Relaxed structures: amorphous SiO2/HfO2 with an oxide layer of 75% Ga and 25% Zr

Each slab has the added oxide between SiO2 below and HfO2 above. Learned potentials melted, quenched and relaxed it. DFT then relaxed only its middle, for up to 12 steps.

A slab (Ga6Hf24O109Si24Zr2), relaxed in r2SCAN:
165
Lattice="10.5 0 0 0 10.5 0 0 0 29" pbc="T T F"
O 1.223 1.496 5.443
O 0.797 4.043 5.436
O 8.543 4.627 5.412
O 10.306 6.548 5.434
O 3.434 2.932 5.727
O 5.775 4.204 5.673
O 0.224 9.252 5.771
Si 10.056 5 5.916
Si 1.808 2.898 6.052
Si 1.114 0.074 6.224
Si 7.151 4.893 6.236
O 6.842 6.506 6.268
O 2.092 7.518 6.264
Si 0.482 7.724 6.316
O 2.669 10.062 6.277
Si 4.738 3.371 6.63
O 4.549 8.046 6.574
Si 3.081 8.616 6.912
Si 5.918 7.465 7.205
O 5.706 2.26 7.4
O 10.038 4.964 7.547
O 0.391 0.531 7.592
O 1.788 3.089 7.689
O 7.397 4.171 7.682
O 6.677 8.809 7.687
O 8.363 1.619 7.777
O 4.088 4.281 7.826
O 0.072 7.45 7.891
Si 7.131 2.637 8.167
Si 9.507 0.617 8.4
O 5.611 6.534 8.497
O 2.691 8.867 8.477
O 8.942 9.605 8.504
Si 2.647 4.184 8.562
O 1.87 5.605 8.551
Si 0.286 5.98 8.572
Si 7.537 9.067 9.032
O 9.753 1.486 9.748
O 7.671 7.576 9.725
O 7.263 2.669 9.762
Si 6.52 6.482 9.838
O 10.136 5.959 10.03
Si 2.805 9.224 10.029
O 2.753 3.696 10.107
O 6.85 9.998 10.129
O 2.147 0.179 10.234
O 4.402 9.322 10.335
Si 8.67 2.347 10.577
O 2.143 8.127 11.04
O 9.262 3.741 11.065
O 6.373 5.675 11.122
Si 5.558 10.073 11.134
Si 10.038 5.116 11.424
O 5.427 1.154 11.466
Si 2.188 3.557 11.649
O 10.419 10.407 11.623
Si 1.4 0.51 11.655
O 8.107 1.494 11.817
O 1.491 2.1 11.873
O 1.038 4.712 11.87
Si 6.613 1.869 12.331
O 6.448 3.411 12.55
O 9.108 5.895 12.511
O 5.738 9.32 12.563
O 3.343 3.716 12.744
Si 1.946 8.427 12.66
O 2.222 10.052 12.755
O 0.4 8.144 13.178
Ga 9.84 9.769 13.203
Zr 6.946 5.196 13.323
O 8.153 9.114 13.368
O 3.037 7.578 13.474
O 6.7 0.955 13.723
O 5.511 6.479 13.725
Si 6.752 9.75 13.767
Ga 9.737 6.865 14.205
O 10.438 0.334 14.473
Ga 3.531 3.586 14.525
Si 4.121 6.87 14.464
O 0.665 5.888 14.714
O 8.32 5.714 14.826
O 6.502 4.026 15.044
O 3.46 5.459 15.012
O 4.586 2.273 15.207
O 6.308 9.69 15.313
O 8.483 2.473 15.451
O 9.362 8.028 15.646
Hf 6.358 1.712 15.7
O 1.994 3.399 15.664
O 4.363 7.862 15.719
Ga 9.671 1.138 15.811
Hf 8.08 4.311 16.217
Zr 1.614 5.39 16.212
O 0.564 1.25 17.033
O 8.552 0.295 17.101
Hf 5.208 9.075 17.061
Ga 1.97 2.385 17.165
O 10.174 4.527 17.154
Hf 8.818 8.795 17.277
O 5.923 0.549 17.384
O 6.825 2.829 17.403
O 1.713 7.003 17.466
O 3.466 10.223 17.479
O 6.86 5.305 17.61
O 3.5 4.981 17.695
O 3.675 2.429 17.793
O 6.884 8.156 17.915
O 0.135 9.37 18.032
Hf 5.19 3.907 18.14
Hf 2.081 8.917 18.125
O 4.089 7.952 18.453
O 9.138 7.338 18.793
Hf 10.403 0.745 18.98
Hf 7.093 1.217 18.979
O 8.995 2.325 19.015
O 1.222 2.55 18.996
Hf 10.251 3.898 19.023
Hf 3.264 6.329 19.131
Hf 7.245 6.47 19.126
Hf 3.848 0.99 19.159
O 5.434 2.47 19.527
Ga 0.256 6.949 19.527
O 1.894 0.021 19.566
O 1.339 5.27 19.575
O 5.237 5.399 19.613
O 8.684 5.06 19.714
O 5.381 10.351 19.677
O 8.621 10.359 19.655
O 1.805 7.853 19.832
O 3.474 1.123 21.284
O 6.979 1.124 21.284
O 10.468 1.127 21.289
O 3.484 6.378 21.289
O 6.978 6.377 21.293
O 10.478 6.379 21.297
O 6.978 3.849 21.483
O 3.478 3.85 21.474
O 10.475 3.853 21.487
O 3.474 9.098 21.483
O 6.978 9.096 21.485
O 10.473 9.099 21.489
Hf 1.728 4.969 21.773
Hf 5.228 4.967 21.771
Hf 8.725 4.968 21.779
Hf 1.724 10.216 21.772
Hf 5.226 10.212 21.766
Hf 8.724 10.216 21.773
Hf 3.476 2.381 22.865
Hf 6.975 2.376 22.87
Hf 10.474 2.381 22.873
Hf 3.477 7.63 22.876
Hf 6.976 7.629 22.879
Hf 10.475 7.632 22.883
O 1.724 1.088 23.24
O 5.227 1.085 23.235
O 8.722 1.085 23.246
O 1.734 6.337 23.248
O 5.227 6.334 23.249
O 1.729 3.529 23.295
O 5.223 3.526 23.296
O 8.723 3.528 23.303
O 8.725 6.336 23.255
O 1.725 8.78 23.303
O 5.225 8.778 23.299
O 8.723 8.78 23.307

A slab (Ga6Hf24O109Si24Zr2), relaxed in r2SCAN:
165
Lattice="10.5 0 0 0 10.5 0 0 0 29" pbc="T T F"
O 5.078 5.465 5.415
O 4.267 8.167 5.361
O 4.216 2.88 5.489
O 3.462 0.288 5.604
O 9.48 2.924 5.801
O 1.594 2.156 5.883
O 6.843 3.628 5.853
Si 5.203 6.975 6.04
O 1.657 8.867 6
Si 5.261 3.991 6.114
O 6.788 7.422 6.143
Si 3.259 9.254 6.111
O 10.28 0.239 6.236
Si 3.172 1.799 6.16
O 8.656 5.58 6.324
Si 0.085 1.847 6.432
Si 8.335 3.964 6.428
O 9.494 8.159 6.372
Si 0.212 9.227 6.723
Si 8.275 7.118 6.804
O 4.516 6.729 7.48
O 4.916 3.97 7.727
O 3.715 9.208 7.682
O 3.427 1.845 7.771
O 0.013 2.103 8.034
O 8.313 3.641 8.009
O 0.502 9.185 8.342
O 8.092 7.309 8.425
Si 3.869 7.798 8.479
Si 4.4 2.756 8.7
Si 9.313 2.744 8.902
O 2.362 7.375 8.907
O 5.733 1.923 9.095
O 8.339 1.52 9.427
O 10.373 6.777 9.393
Si 0.96 7.99 9.374
Si 8.822 6.954 9.807
O 4.72 8.17 9.828
O 3.698 3.418 9.97
Si 6.943 1.924 10.151
O 9.728 3.556 10.248
O 8.288 5.688 10.633
O 7.152 3.381 10.833
O 8.562 8.185 10.841
O 1.095 8.51 10.85
O 3.467 10.275 11.034
Si 8.515 4.19 11.162
Si 4.297 8.909 11.217
O 6.583 0.915 11.341
Si 3.271 3.507 11.528
O 2.025 2.507 11.749
O 2.932 5.08 11.842
Ga 2.222 0.742 11.926
O 3.414 7.796 12.043
O 5.58 9.213 12.182
Si 8.496 8.246 12.442
O 4.494 3.026 12.485
O 0.773 10.376 12.505
Ga 1.177 8.368 12.62
Si 6.549 10.44 12.592
O 8.8 4.135 12.753
Si 3.19 6.35 12.794
O 8.032 9.813 12.848
O 9.925 8.316 13.212
O 7.638 7.246 13.3
O 9.208 1.672 13.614
O 1.853 6.804 13.634
Ga 4.546 1.776 13.732
O 4.54 6.064 13.666
O 3.134 0.584 13.778
O 6.093 0.751 13.95
Si 8.972 3.2 14.068
Zr 9.962 10.434 14.071
O 1.446 9.102 14.502
O 10.23 3.759 14.925
Si 2.223 0.001 15.017
O 7.724 3.074 15.104
O 2.357 4.062 15.119
Si 5.014 6.617 15.111
Ga 7.872 7.748 15.092
O 0.906 0.887 15.231
O 6.03 7.808 15.291
O 4.692 2.431 15.444
O 8.878 9.409 15.647
Si 0.931 4.301 15.817
Ga 3.959 4.017 15.92
O 8.634 6.338 15.885
O 3.575 6.934 15.862
Zr 1.711 7.633 15.901
Hf 6.565 1.872 16.145
O 5.267 5.327 16.125
O 0.758 5.875 16.238
O 3.039 9.781 16.206
O 0.769 3.651 17.34
O 5.677 0.46 17.44
O 0.197 8.098 17.387
O 8.124 1.121 17.495
O 6.047 3.185 17.544
Hf 9.311 6.28 17.669
O 0.159 0.844 17.786
O 3.443 4.221 17.781
O 2.685 7.818 17.847
Hf 9.373 9.69 17.811
O 8.574 4.334 17.881
O 5.259 7.946 17.878
O 8.136 7.967 17.886
Hf 4.143 6.281 17.958
Hf 4.151 9.701 18.022
O 3.213 1.11 18.072
Hf 9.584 2.565 18.118
Ga 4.294 2.588 18.544
O 5.711 5.844 19.13
O 0.442 6.011 19.093
Hf 6.977 4.234 19.225
Hf 1.667 4.325 19.23
Hf 6.765 0.811 19.265
Hf 1.562 0.862 19.291
Hf 6.739 7.836 19.288
Hf 1.357 7.872 19.325
O 0.313 9.568 19.451
O 0.406 2.675 19.614
O 5.602 9.668 19.619
O 8.18 9.775 19.593
O 8.221 2.514 19.704
O 2.959 6.041 19.68
O 8.14 6.126 19.679
O 2.855 9.6 19.679
O 5.637 2.511 19.807
O 2.884 2.726 19.82
O 1.778 0.856 21.379
O 7.028 0.853 21.379
O 1.778 4.354 21.38
O 7.026 4.355 21.381
O 1.778 7.855 21.378
O 7.029 7.851 21.378
O 4.306 0.856 21.58
O 9.558 0.852 21.578
O 9.556 4.35 21.58
O 4.306 4.358 21.579
O 4.307 7.856 21.577
O 9.557 7.853 21.576
Hf 3.196 2.606 21.863
Hf 8.445 2.601 21.864
Hf 3.195 6.107 21.864
Hf 8.446 6.102 21.863
Hf 3.196 9.604 21.863
Hf 8.447 9.603 21.863
Hf 0.534 0.851 22.966
Hf 5.781 0.854 22.966
Hf 0.532 4.35 22.966
Hf 5.781 4.355 22.967
Hf 0.531 7.851 22.965
Hf 5.783 7.854 22.965
O 1.829 2.603 23.337
O 7.076 2.603 23.335
O 1.83 6.105 23.337
O 7.08 6.106 23.338
O 1.829 9.603 23.337
O 7.078 9.606 23.335
O 4.636 2.607 23.392
O 9.888 2.6 23.391
O 4.638 6.108 23.39
O 9.889 6.101 23.388
O 4.638 9.604 23.39
O 9.888 9.601 23.39

A slab (Ga6Hf24O109Si24Zr2), relaxed in r2SCAN:
165
Lattice="10.5 0 0 0 10.5 0 0 0 29" pbc="T T F"
O 6.141 0.869 5.462
O 5.346 5.989 5.641
O 4.824 8.987 5.583
O 8.602 1.873 5.749
O 6.362 3.542 5.689
O 3.577 0.885 6.083
Si 7.016 2.098 6.089
Si 4.957 0.007 6.191
O 0.947 1.643 6.223
O 10.083 3.88 6.212
O 1.465 5.712 6.317
O 9.335 6.486 6.273
Si 5.143 7.518 6.25
Si 9.977 2.309 6.558
Si 5.979 4.816 6.619
O 6.708 7.78 6.731
Si 10.425 5.354 6.769
Si 2.174 0.802 6.903
O 1.809 9.721 6.875
Si 7.979 6.825 7.149
O 3.753 7.246 7.114
O 7.331 5.355 7.338
Si 2.366 6.455 7.468
O 6.782 2.084 7.702
O 5.356 10.391 7.788
O 5.014 4.557 7.899
O 1.222 7.476 8.013
O 9.706 1.882 8.105
Si 1.21 9.049 8.223
O 10.347 5.186 8.384
O 2.41 1.189 8.499
O 8.545 7.534 8.469
O 10.334 9.829 8.498
Si 6.513 0.741 8.559
O 2.702 5.34 8.595
O 7.905 10.429 8.578
Si 9.359 0.531 8.939
Si 4.13 4.897 9.216
O 1.984 9.469 9.623
Si 2.469 0.494 9.964
Si 10.177 4.887 9.969
O 6.11 0.807 10.132
O 3.665 3.636 10.145
O 4.881 6.06 10.056
Si 8.736 7.422 10.09
O 5.402 8.7 10.256
O 1.08 4.254 10.405
O 9.565 0.828 10.51
O 9.888 6.388 10.534
O 9.007 3.99 10.651
O 7.298 6.976 10.699
O 1.786 1.713 10.803
Si 5.714 7.208 10.838
O 9.266 8.774 10.79
O 3.768 0.225 10.856
Si 2.232 3.276 10.896
Si 5.254 10.168 10.945
Si 9.432 10.145 11.598
Ga 8.727 4.215 12.432
O 5.259 7.231 12.389
O 8.103 10.345 12.437
O 2.386 3.616 12.462
O 5.616 10.017 12.526
O 0.174 10.239 12.657
O 4.835 2.859 12.898
O 7.364 5.251 13.091
O 8.1 2.696 13.44
O 2.727 7.629 13.394
Si 3.626 3.767 13.455
O 10.115 4.884 13.503
Si 4.178 6.912 13.517
Si 6.94 9.976 13.471
O 4.026 5.314 13.635
Ga 6.278 2.402 13.769
O 7.359 8.664 14.342
Si 0.269 10.116 14.26
O 6.796 0.724 14.486
O 0.281 8.527 14.704
Ga 7.617 5.358 14.819
O 3.08 3.218 14.891
O 1.586 0.25 14.953
O 10.463 2.64 15.02
O 4.498 7.59 15.016
O 9.402 0.08 15.054
Hf 0.033 4.811 15.33
Zr 2.231 7.915 15.312
Hf 8.488 2.021 15.393
O 6.414 2.849 15.566
O 5.965 5.407 15.66
O 8.967 6.469 15.709
Zr 8.783 8.555 15.741
Hf 1.764 2.122 15.797
O 1.726 6.043 15.799
O 8.664 4.134 16.028
Ga 5.372 6.909 16.494
Ga 5.575 3.943 16.715
O 2.931 8.943 16.917
O 1.067 3.691 17.012
O 2.975 1.369 17.286
O 8.017 1.563 17.347
O 7.895 9.409 17.253
O 7.013 7.037 17.409
O 0.122 8.991 17.397
O 3.872 6.584 17.53
O 0.213 1.145 17.579
O 3.984 3.904 17.622
Hf 2.217 5.286 17.84
Hf 8.53 5.469 17.829
O 0.085 6.047 17.819
Hf 1.771 10.245 17.889
Ga 9.115 0.059 18.144
O 6.803 4.224 18.113
O 5.353 9.228 18.849
O 9.171 3.845 18.915
Hf 3.599 2.425 18.978
Hf 7.409 2.544 19.015
Hf 0.323 2.686 19.015
Hf 0.14 7.771 19.068
Hf 3.847 7.96 19.089
Hf 7.079 8.247 19.094
O 2.034 3.807 19.299
O 5.507 1.816 19.371
O 2.031 6.538 19.449
O 1.934 9.018 19.395
O 9.03 9.147 19.444
O 1.953 1.236 19.549
O 8.767 6.638 19.471
O 9.081 1.37 19.599
O 5.503 6.813 19.63
O 0.234 2.542 21.186
O 3.727 2.545 21.184
O 7.235 2.542 21.183
O 0.232 7.791 21.181
O 3.727 7.794 21.181
O 7.235 7.792 21.178
O 0.237 0.015 21.375
O 3.735 0.019 21.375
O 7.237 0.017 21.377
O 0.238 5.264 21.377
O 3.735 5.268 21.376
O 7.237 5.266 21.37
Hf 1.985 1.136 21.668
Hf 5.487 1.134 21.667
Hf 8.987 1.133 21.668
Hf 1.985 6.385 21.667
Hf 5.487 6.384 21.662
Hf 8.988 6.383 21.663
Hf 0.237 3.798 22.77
Hf 3.735 3.801 22.767
Hf 7.238 3.8 22.763
Hf 0.236 9.047 22.765
Hf 7.237 9.046 22.764
Hf 3.735 9.05 22.765
O 1.985 2.509 23.14
O 5.485 2.509 23.135
O 8.986 2.506 23.139
O 1.983 7.758 23.136
O 5.486 7.758 23.13
O 8.985 7.755 23.133
O 5.489 4.949 23.19
O 8.985 4.949 23.192
O 1.988 4.951 23.197
O 1.987 10.2 23.195
O 5.486 10.198 23.193
O 8.987 10.197 23.195

A slab (Ga6Hf24O109Si24Zr2), relaxed in r2SCAN:
165
Lattice="10.5 0 0 0 10.5 0 0 0 29" pbc="T T F"
O 1.266 4.502 5.33
O 0.423 7.21 5.438
O 9.204 5.132 5.507
O 2.024 1.841 5.655
O 6.231 4.824 5.695
O 1.295 9.807 5.723
O 7.524 7.031 5.763
O 6.347 9.361 5.845
Si 0.225 5.643 5.894
O 9.134 9.117 5.878
O 3.734 3.728 6.039
Si 7.704 5.474 6.101
Si 2.143 3.384 6.159
Si 0.193 8.676 6.163
O 3.873 10.435 6.247
Si 7.675 8.526 6.325
Si 2.305 0.413 6.389
Si 4.957 4.532 6.723
Si 5.14 9.681 6.92
O 4.251 5.845 7.362
O 0.579 5.734 7.488
O 7.866 5.01 7.65
O 1.551 3.405 7.701
O 4.654 8.32 7.659
O 0.396 8.59 7.755
O 5.615 3.677 7.94
O 2.048 0.667 7.972
O 7.579 8.41 7.95
O 5.914 10.472 8.121
O 7.849 2.363 8.389
Si 4.088 7.032 8.449
Si 7.139 3.821 8.469
Si 1.022 4.642 8.613
O 2.556 7.418 8.799
Si 7.001 9.549 8.945
O 10.277 1.289 8.973
Si 1.189 8.236 9.103
Si 1.242 0.717 9.344
Si 8.763 1.505 9.429
O 8.161 0.025 9.482
O 10.178 4.682 9.542
O 2.176 4.54 9.794
O 4.659 6.569 9.889
O 1.314 9.676 9.895
O 7.013 4.142 10.041
O 0.34 7.24 10.027
O 1.865 1.819 10.339
O 6.426 8.928 10.325
Si 10.05 5.955 10.578
O 8.495 6.41 10.703
O 4.845 0.415 10.813
O 4.104 3.002 10.777
Si 2.487 3.265 10.775
O 8.713 2.288 10.865
Si 7.516 3.287 11.319
Si 4.624 6.854 11.506
Si 5.491 9.575 11.497
Si 4.867 1.831 11.568
O 4.36 8.447 11.743
O 6.364 2.321 11.894
O 0.117 5.477 11.995
Si 7.648 6.056 12.024
O 6.132 6.49 11.965
O 2.054 3.507 12.309
O 7.847 4.451 12.386
O 3.595 6.12 12.508
O 6.132 10.019 12.922
O 4.222 1.544 13.063
O 8.368 6.798 13.31
Ga 2.953 2.729 13.635
Ga 10.154 5.904 13.644
O 1.036 6.989 14.246
Zr 3.016 5.837 14.432
Zr 5.794 0.717 14.546
O 3.919 3.944 14.636
O 5.86 5.624 14.702
O 1.915 1.884 14.94
O 6.448 2.518 14.863
Ga 7.584 6.143 14.925
O 9.226 5.111 14.974
O 9.756 8.978 14.95
O 1.923 9.233 14.982
O 1.575 4.525 15.135
Si 0.668 8.256 15.255
Ga 2.412 0.237 15.725
O 4.181 0.759 15.832
Hf 5.576 3.995 15.809
O 7.098 0.009 15.889
Si 1.501 3.149 15.986
O 3.598 6.623 16.13
Ga 8.365 9.181 16.086
O 0.008 2.808 16.333
O 7.678 7.442 16.29
Ga 9.065 3.864 16.373
O 7.37 4.719 16.512
O 0.577 7.645 16.756
O 2.51 2.954 17.291
O 2.233 0.107 17.62
O 5.587 2.488 17.621
O 8.447 2.563 17.672
O 8.765 10.059 17.731
O 5.293 5.018 17.777
O 9.298 5.026 17.929
Hf 3.877 1.352 18.002
Hf 7.293 6.199 17.977
O 5.422 10.468 18.048
Hf 7.244 1.046 18.071
O 1.961 5.511 18.12
Hf 3.821 6.425 18.102
Hf 0.17 6.501 18.331
O 5.788 7.452 18.567
O 8.711 7.375 18.831
O 3.413 8.18 19.031
O 0.341 2.769 19.408
Hf 9.048 3.572 19.438
Hf 5.54 3.732 19.441
Hf 1.966 3.884 19.399
Hf 1.911 9.57 19.382
O 3.733 2.687 19.534
O 0.537 8.102 19.466
Hf 5.279 9.145 19.47
Hf 9.183 9.201 19.484
O 7.161 2.414 19.745
O 7.219 5.081 19.763
O 7.256 10.146 19.835
O 0.196 0.028 19.939
O 3.694 0.065 19.9
O 3.838 5.237 19.9
O 0.251 5.229 19.993
O 1.993 4.037 21.555
O 5.496 4.029 21.558
O 8.992 4.032 21.555
O 1.988 9.283 21.555
O 5.494 9.28 21.56
O 8.984 9.283 21.558
O 1.991 6.56 21.741
O 5.49 6.554 21.748
O 8.988 6.557 21.745
O 1.993 1.308 21.756
O 5.493 1.304 21.763
O 8.991 1.308 21.759
Hf 0.24 0.193 22.044
Hf 0.239 5.442 22.033
Hf 3.739 5.441 22.038
Hf 7.24 5.438 22.038
Hf 3.741 0.193 22.05
Hf 7.242 0.191 22.051
Hf 1.993 2.779 23.141
Hf 5.494 2.776 23.145
Hf 8.995 2.779 23.143
Hf 1.989 8.024 23.134
Hf 5.491 8.021 23.139
Hf 8.989 8.022 23.137
O 0.242 4.068 23.506
O 3.74 4.067 23.51
O 7.245 4.066 23.513
O 0.236 9.313 23.509
O 3.735 9.312 23.513
O 7.238 9.31 23.518
O 0.244 1.627 23.572
O 3.742 1.627 23.577
O 7.244 1.625 23.579
O 0.241 6.872 23.56
O 3.737 6.872 23.564
O 7.239 6.87 23.565

A slab (Ga6Hf24O109Si24Zr2), relaxed in r2SCAN:
165
Lattice="10.5 0 0 0 10.5 0 0 0 29" pbc="T T F"
O 4.432 2.27 5.342
O 1.666 3.479 5.459
O 6.175 0.134 5.627
O 9.395 3.806 5.686
O 7.003 2.709 5.76
O 8.606 9.774 6.011
Si 5.783 1.675 6.069
Si 3.135 2.977 6.075
O 7.207 5.324 6.302
O 6.801 7.912 6.284
O 0.163 8.031 6.334
Si 0.353 3.848 6.41
Si 7.929 3.869 6.412
Si 7.053 9.508 6.453
O 0.58 0.2 6.567
O 3.737 4.37 6.64
O 2.503 6.864 6.787
Si 10.016 9.482 6.75
O 0.433 5.36 7.027
O 2.725 1.775 7.08
Si 6.63 6.561 7.189
Si 0.928 6.899 7.24
Si 3.577 5.791 7.386
O 5.041 6.431 7.477
Si 1.262 1.297 7.57
O 0.365 2.667 7.557
O 5.627 1.62 7.703
O 8.175 3.65 7.999
O 6.676 9.743 8.026
O 9.646 9.429 8.318
O 7.392 6.573 8.633
Si 6.426 0.661 8.761
O 2.892 5.455 8.817
O 0.65 7.372 8.795
O 1.536 0.612 8.999
O 7.923 1.244 9.024
Si 7.708 2.849 9.341
Si 10.23 8.484 9.504
O 6.157 3.049 9.88
Si 7.57 7.144 10.13
O 5.749 0.291 10.217
O 9.031 7.799 10.311
Si 3.294 5.331 10.428
Si 1.137 0.348 10.505
O 6.535 8.287 10.567
O 0.607 9.311 10.586
O 8.526 3.303 10.67
O 9.997 5.302 10.847
O 3.642 3.791 10.872
O 7.45 5.804 11.049
O 1.975 6.036 11.046
O 0.074 1.373 11.105
O 2.607 0.525 11.184
O 4.422 6.217 11.299
Si 6.554 9.763 11.255
Ga 5.185 2.913 11.374
Si 8.608 4.746 11.377
O 8.021 10.353 11.51
Si 0.691 5.629 11.861
Ga 9.363 0.745 12.259
Si 3.041 0.826 12.68
O 1.032 4.307 12.707
O 5.818 9.617 12.677
O 4.364 1.829 12.778
O 0.182 6.825 12.795
O 6.45 2.819 12.88
Si 4.315 6.337 12.947
O 8.521 4.48 12.99
O 10.461 10.075 13.291
O 3.339 9.932 13.428
O 1.902 1.629 13.529
O 3.907 4.867 13.528
O 3.064 7.326 13.459
O 5.65 6.955 13.601
O 8.898 1.907 13.657
Si 7.901 3.173 13.665
Hf 2.328 3.749 14.008
O 8.159 8.209 13.997
Zr 10.074 8.156 14.022
Hf 6.306 8.692 14.326
Si 3.105 8.65 14.368
Hf 5.509 2.019 14.453
Ga 0.863 0.361 14.693
O 6.731 0.498 14.763
O 7.083 3.215 15.113
O 1.721 9.089 15.172
O 3.806 2.761 15.369
O 1.522 4.5 15.545
O 4.341 8.517 15.452
O 0.107 7.155 15.738
O 9.912 9.951 15.802
Ga 8.202 0.304 15.919
O 1.4 1.491 15.995
O 3.912 0.39 16.261
Si 2.964 1.686 16.308
O 8.996 4.586 16.259
Ga 0.132 5.339 16.305
O 7.263 9.219 16.356
Hf 0.379 8.672 17.181
O 8.487 1.59 17.283
Hf 7.691 3.603 17.324
Zr 3.791 9.092 17.426
O 5.753 2.269 17.642
O 2.312 7.635 17.569
O 2.876 2.426 17.78
O 9.211 7.359 17.755
O 6.069 4.824 17.954
O 5.611 7.886 17.953
O 1.839 10.046 18.043
O 0.638 5.414 18.179
Hf 7.63 8.571 18.162
Ga 4.477 3.49 18.263
O 9.562 9.707 18.423
O 8.657 4.314 18.887
O 3.757 5.027 18.943
O 4.211 10.309 19.013
Hf 2.2 6.354 19.138
Hf 9.11 0.982 19.189
Hf 5.516 6.327 19.202
Hf 2.361 1.024 19.251
Hf 5.812 1.052 19.278
Hf 9.437 6.055 19.255
O 7.265 10.178 19.279
O 0.484 1.738 19.643
O 7.471 7.073 19.684
O 7.494 2.156 19.791
O 4.124 2.282 19.829
O 0.531 7.356 19.828
O 3.879 7.422 19.801
O 2.242 0.916 21.401
O 5.743 0.92 21.401
O 9.249 0.916 21.402
O 2.24 6.166 21.402
O 5.739 6.169 21.4
O 9.249 6.168 21.402
O 2.241 3.444 21.598
O 5.738 3.447 21.594
O 9.239 3.445 21.599
O 2.238 8.694 21.601
O 5.737 8.696 21.598
O 9.235 8.694 21.6
Hf 0.49 2.331 21.885
Hf 3.989 2.333 21.885
Hf 7.487 2.335 21.886
Hf 0.487 7.581 21.888
Hf 3.987 7.584 21.887
Hf 7.486 7.583 21.888
Hf 2.241 4.918 22.986
Hf 5.738 4.919 22.985
Hf 9.242 4.918 22.986
Hf 2.239 10.169 22.987
Hf 5.738 10.169 22.986
Hf 9.239 10.168 22.987
O 0.49 0.962 23.359
O 3.988 0.964 23.358
O 7.49 0.963 23.356
O 0.49 3.772 23.409
O 3.991 3.772 23.411
O 7.487 3.773 23.41
O 0.491 6.213 23.361
O 3.988 6.214 23.359
O 7.49 6.212 23.357
O 0.486 9.021 23.411
O 3.989 9.024 23.412
O 7.484 9.022 23.414
